Relaxed structures: Pm-3m LuPd(100) on I-42d SiO2(100)

6 cells of LuPd(100) on 2 of SiO2(100), with [011] along [010]; the film is strained by +1.7% and +1.3% in the plane and −1.4% along its normal. The learned potential PET-MAD placed the film on the substrate, for up to three pairs of terminations. DFT then relaxed up to 6 Å on each side of the interface, with the rest of the substrate held and the rest of the film rigid, and the same atoms of each slab alone.

The interface (24 Lu, 64 O, 24 Pd and 32 Si atoms), relaxed in r2SCAN+rVV10:
144
Lattice="4.8856 0 0 0 14.5961 0 0 0 46.08" pbc="T T F"
O 4.088 0.757 6.902
O 4.088 8.055 6.902
O 1.067 2.741 7.577
O 1.067 10.04 7.577
Si 4.718 1.635 7.961
Si 4.718 8.933 7.961
Si 2.17 3.279 8.54
Si 2.17 10.577 8.54
O 3.626 2.753 8.69
O 3.626 10.051 8.69
O 0.542 1.015 9.338
O 0.542 8.313 9.338
O 1.863 4.591 9.36
O 1.863 11.889 9.36
O 3.744 6.358 10.017
O 3.744 13.656 10.017
Si 0.041 0.046 10.525
Si 0.041 7.345 10.525
Si 2.49 5.525 10.569
Si 2.49 12.823 10.569
O 1.292 6.47 11.06
O 1.292 13.768 11.06
O 4.358 0.913 11.765
O 2.968 4.554 11.758
O 4.358 8.211 11.765
O 2.968 11.852 11.758
O 1.221 2.737 12.464
O 1.221 10.035 12.464
Si 0 1.824 12.991
Si 2.443 3.649 12.991
Si 0 9.123 12.991
Si 2.443 10.947 12.991
O 3.664 2.737 13.518
O 3.664 10.035 13.518
O 0.527 0.912 14.212
O 1.916 4.561 14.212
O 0.527 8.21 14.212
O 1.916 11.859 14.212
O 3.664 6.386 14.907
O 3.664 13.684 14.907
Si 0 0 15.434
Si 2.443 5.474 15.434
Si 0 7.298 15.434
Si 2.443 12.772 15.434
O 1.221 6.386 15.961
O 1.221 13.684 15.961
O 4.359 0.912 16.655
O 2.97 4.561 16.655
O 4.359 8.21 16.655
O 2.97 11.859 16.655
O 1.221 2.737 17.349
O 1.221 10.035 17.349
Si 0 1.824 17.877
Si 2.443 3.649 17.877
Si 0 9.123 17.877
Si 2.443 10.947 17.877
O 3.664 2.737 18.404
O 3.664 10.035 18.404
O 0.527 0.912 19.098
O 1.916 4.561 19.098
O 0.527 8.21 19.098
O 1.916 11.859 19.098
O 3.664 6.386 19.792
O 3.664 13.684 19.792
Si 0 0 20.32
Si 2.443 5.474 20.32
Si 0 7.298 20.32
Si 2.443 12.772 20.32
O 1.222 6.386 20.852
O 1.224 13.68 20.851
O 2.925 11.723 21.446
O 4.422 0.967 21.546
O 2.976 4.545 21.527
O 4.355 8.227 21.519
O 1.088 2.949 22.422
O 1.516 9.593 22.418
Si 2.577 10.782 22.705
Si 4.837 1.867 22.839
Si 2.415 3.767 22.825
Si 0.078 8.961 22.818
O 3.957 10.144 23.248
O 3.547 2.736 23.35
O 2.041 4.939 23.917
O 1.977 11.722 23.861
O 0.542 0.947 24.025
O 0.132 7.868 24.011
O 3.939 13.48 24.391
Si 2.701 12.63 24.972
Si 0.071 14.519 25.25
Si 2.106 5.576 25.387
Si 4.59 7.76 25.608
O 1.48 13.553 25.605
O 3.091 6.882 25.655
O 0.669 6.218 25.962
O 3.147 11.769 26.276
O 2.663 4.453 26.402
Lu 4.12 10.297 27.507
Lu 4.239 5.387 27.726
Lu 1.783 7.851 27.7
Lu 1.928 3.045 27.831
Lu 1.84 12.772 27.773
Lu 4.305 0.662 27.971
Pd 1.689 10.26 29.182
Pd 4.37 3.107 29.331
Pd 4.209 7.809 29.284
Pd 1.832 0.541 29.388
Pd 4.32 12.796 29.415
Pd 1.772 5.528 29.473
Lu 1.793 7.936 31.043
Lu 4.228 10.323 30.981
Lu 1.834 3.027 31.099
Lu 4.242 5.483 31.084
Lu 1.821 12.731 31.087
Lu 4.261 0.59 31.154
Pd 1.811 0.599 32.717
Pd 4.254 3.031 32.717
Pd 1.811 5.464 32.717
Pd 4.254 7.897 32.717
Pd 1.811 10.329 32.717
Pd 4.254 12.762 32.717
Lu 4.254 0.599 34.391
Lu 1.811 3.031 34.391
Lu 4.254 5.464 34.391
Lu 1.811 7.897 34.391
Lu 4.254 10.329 34.391
Lu 1.811 12.762 34.391
Pd 1.811 0.598 36.043
Pd 4.254 3.03 36.043
Pd 1.811 5.463 36.043
Pd 4.254 7.895 36.043
Pd 1.811 10.328 36.043
Pd 4.254 12.761 36.043
Lu 4.252 0.594 37.78
Lu 1.81 3.027 37.78
Lu 4.252 5.46 37.78
Lu 1.81 7.892 37.78
Lu 4.252 10.325 37.78
Lu 1.81 12.758 37.78
Pd 1.808 0.597 39.152
Pd 4.25 3.029 39.152
Pd 1.808 5.462 39.152
Pd 4.25 7.895 39.152
Pd 1.808 10.328 39.152
Pd 4.25 12.76 39.152

The strained slab of Pm-3m LuPd(100) alone (24 Lu and 24 Pd atoms), relaxed in r2SCAN+rVV10:
48
Lattice="4.8856 0 0 0 14.5961 0 0 0 25.6" pbc="T T F"
Lu 4.214 0.568 7.118
Lu 1.772 3.001 7.117
Lu 4.214 5.434 7.118
Lu 1.773 7.867 7.118
Lu 4.214 10.299 7.117
Lu 1.771 12.732 7.118
Pd 1.768 0.569 8.57
Pd 4.217 3.001 8.57
Pd 1.768 5.434 8.572
Pd 4.217 7.866 8.571
Pd 1.77 10.3 8.571
Pd 4.212 12.73 8.571
Lu 4.211 0.57 10.418
Lu 1.768 3.002 10.418
Lu 4.21 5.435 10.418
Lu 1.768 7.869 10.418
Lu 4.211 10.301 10.418
Lu 1.768 12.734 10.418
Pd 1.768 0.569 12.053
Pd 4.21 3.002 12.053
Pd 1.768 5.435 12.053
Pd 4.21 7.868 12.053
Pd 1.768 10.3 12.053
Pd 4.21 12.733 12.053
Lu 4.21 0.569 13.727
Lu 1.768 3.002 13.727
Lu 4.21 5.435 13.727
Lu 1.768 7.868 13.727
Lu 4.21 10.3 13.727
Lu 1.768 12.733 13.727
Pd 1.768 0.568 15.379
Pd 4.21 3.001 15.379
Pd 1.768 5.434 15.379
Pd 4.21 7.867 15.379
Pd 1.768 10.299 15.379
Pd 4.21 12.732 15.379
Lu 4.209 0.565 17.116
Lu 1.766 2.998 17.116
Lu 4.209 5.431 17.116
Lu 1.766 7.863 17.116
Lu 4.209 10.296 17.116
Lu 1.766 12.729 17.116
Pd 1.764 0.568 18.488
Pd 4.207 3.001 18.488
Pd 1.764 5.433 18.488
Pd 4.207 7.866 18.488
Pd 1.764 10.298 18.488
Pd 4.207 12.731 18.488

The interface (24 Lu, 64 O, 24 Pd and 32 Si atoms), relaxed in r2SCAN+rVV10:
144
Lattice="4.8856 0 0 0 14.5961 0 0 0 44.8" pbc="T T F"
O 4.088 0.757 6.578
O 4.088 8.055 6.578
O 1.067 2.741 7.252
O 1.067 10.04 7.252
Si 4.718 1.635 7.636
Si 4.718 8.933 7.636
Si 2.17 3.279 8.216
Si 2.17 10.577 8.216
O 3.626 2.753 8.365
O 3.626 10.051 8.365
O 0.542 1.015 9.014
O 1.863 4.591 9.036
O 0.542 8.313 9.014
O 1.863 11.889 9.036
O 3.744 6.358 9.693
O 3.744 13.656 9.693
Si 0.041 0.046 10.2
Si 2.49 5.525 10.245
Si 0.041 7.345 10.2
Si 2.49 12.823 10.245
O 1.292 6.47 10.736
O 1.292 13.768 10.736
O 4.358 0.913 11.441
O 2.968 4.554 11.433
O 4.358 8.211 11.441
O 2.968 11.852 11.433
O 1.221 2.737 12.139
O 1.221 10.035 12.139
Si 0 1.824 12.666
Si 2.443 3.649 12.666
Si 0 9.123 12.666
Si 2.443 10.947 12.666
O 3.664 2.737 13.194
O 3.664 10.035 13.194
O 0.527 0.912 13.888
O 1.916 4.561 13.888
O 0.527 8.21 13.888
O 1.916 11.859 13.888
O 3.664 6.386 14.582
O 3.664 13.684 14.582
Si 0 0 15.109
Si 2.443 5.474 15.109
Si 0 7.298 15.109
Si 2.443 12.772 15.109
O 1.221 6.386 15.636
O 1.221 13.684 15.636
O 4.359 0.912 16.331
O 2.97 4.561 16.331
O 4.359 8.21 16.331
O 2.97 11.859 16.331
O 1.221 2.737 17.025
O 1.221 10.035 17.025
Si 0 1.824 17.552
Si 2.443 3.649 17.552
Si 0 9.123 17.552
Si 2.443 10.947 17.552
O 3.664 2.737 18.079
O 3.664 10.035 18.079
O 0.527 0.912 18.773
O 1.916 4.561 18.773
O 0.527 8.21 18.773
O 1.916 11.859 18.773
O 3.664 6.386 19.468
O 3.664 13.684 19.468
Si 0 0 19.995
Si 2.443 5.474 19.995
Si 0 7.298 19.995
Si 2.443 12.772 19.995
O 1.215 6.37 20.513
O 1.229 13.698 20.511
O 4.297 0.833 21.245
O 2.947 4.542 21.199
O 4.534 8.279 21.222
O 2.875 11.858 21.253
O 1.024 2.775 21.739
O 1.81 9.62 22.233
Si 2.266 3.62 22.332
Si 4.742 1.863 22.404
Si 0.319 9.034 22.487
Si 2.814 10.858 22.512
O 4.297 10.319 22.79
O 3.448 2.689 22.894
O 1.642 4.516 23.512
O 0.42 1.165 23.732
O 0.336 8.031 23.737
O 2.461 11.639 23.904
O 4.636 13.223 24.18
O 3.199 6.477 24.299
O 2.221 14.162 24.51
Si 3.152 12.868 24.716
Si 0.639 14.523 24.749
Si 2.09 5.387 24.781
Si 4.469 7.294 24.986
O 0.708 6.094 25.354
O 2.624 4.467 25.996
O 3.171 12.484 26.342
Pd 1.649 10.826 26.423
Pd 4.618 8.956 26.774
Pd 2.385 1.735 26.99
Pd 4.846 4.349 27.025
Pd 2.532 7.157 27.021
Pd 4.862 14.434 26.998
Lu 4.542 11.655 27.876
Lu 2.317 13.89 28.049
Lu 2.413 4.347 28.078
Lu 4.869 6.792 28.309
Lu 4.853 1.995 28.363
Lu 2.254 9.299 28.389
Pd 2.391 1.819 29.921
Pd 4.818 4.386 29.941
Pd 2.388 6.762 29.936
Pd 4.742 14.01 29.876
Pd 4.718 9.268 29.963
Pd 2.355 11.692 29.99
Lu 4.782 1.9 31.554
Lu 2.339 4.333 31.554
Lu 4.782 6.766 31.554
Lu 2.339 9.198 31.554
Lu 4.782 11.631 31.554
Lu 2.339 14.064 31.554
Pd 2.339 1.9 33.228
Pd 4.782 4.333 33.228
Pd 2.339 6.766 33.228
Pd 4.782 9.198 33.228
Pd 2.339 11.631 33.228
Pd 4.782 14.064 33.228
Lu 4.784 1.904 34.873
Lu 2.341 4.336 34.873
Lu 4.784 6.769 34.873
Lu 2.341 9.202 34.873
Lu 4.784 11.634 34.873
Lu 2.341 14.067 34.873
Pd 2.34 1.898 36.65
Pd 4.782 4.331 36.65
Pd 2.34 6.764 36.65
Pd 4.782 9.196 36.65
Pd 2.34 11.629 36.65
Pd 4.782 14.062 36.65
Lu 4.787 1.901 38.155
Lu 2.344 4.334 38.155
Lu 4.787 6.767 38.155
Lu 2.344 9.2 38.155
Lu 4.787 11.632 38.155
Lu 2.344 14.065 38.155

The strained slab of Pm-3m LuPd(100) alone (24 Lu and 24 Pd atoms), relaxed in r2SCAN+rVV10:
48
Lattice="4.8856 0 0 0 14.5961 0 0 0 25.6" pbc="T T F"
Pd 2.32 1.877 7.198
Pd 4.761 4.306 7.198
Pd 2.315 6.743 7.198
Pd 4.76 9.174 7.199
Pd 2.318 11.607 7.198
Pd 4.758 14.04 7.198
Lu 4.761 1.875 8.521
Lu 2.319 4.308 8.521
Lu 4.76 6.741 8.52
Lu 2.317 9.174 8.521
Lu 4.76 11.606 8.521
Lu 2.317 14.039 8.521
Pd 2.317 1.876 10.232
Pd 4.762 4.311 10.232
Pd 2.317 6.741 10.232
Pd 4.759 9.175 10.232
Pd 2.318 11.609 10.232
Pd 4.759 14.039 10.232
Lu 4.76 1.878 11.88
Lu 2.317 4.31 11.88
Lu 4.76 6.743 11.88
Lu 2.317 9.176 11.88
Lu 4.76 11.608 11.88
Lu 2.317 14.041 11.88
Pd 2.317 1.878 13.554
Pd 4.76 4.31 13.554
Pd 2.317 6.743 13.554
Pd 4.76 9.176 13.554
Pd 2.317 11.608 13.554
Pd 4.76 14.041 13.554
Lu 4.762 1.881 15.199
Lu 2.32 4.314 15.199
Lu 4.762 6.747 15.199
Lu 2.32 9.179 15.199
Lu 4.762 11.612 15.199
Lu 2.32 14.045 15.199
Pd 2.318 1.876 16.976
Pd 4.761 4.309 16.976
Pd 2.318 6.741 16.976
Pd 4.761 9.174 16.976
Pd 2.318 11.607 16.976
Pd 4.761 14.039 16.976
Lu 4.765 1.879 18.481
Lu 2.323 4.312 18.481
Lu 4.765 6.744 18.481
Lu 2.323 9.177 18.481
Lu 4.765 11.61 18.481
Lu 2.323 14.043 18.481
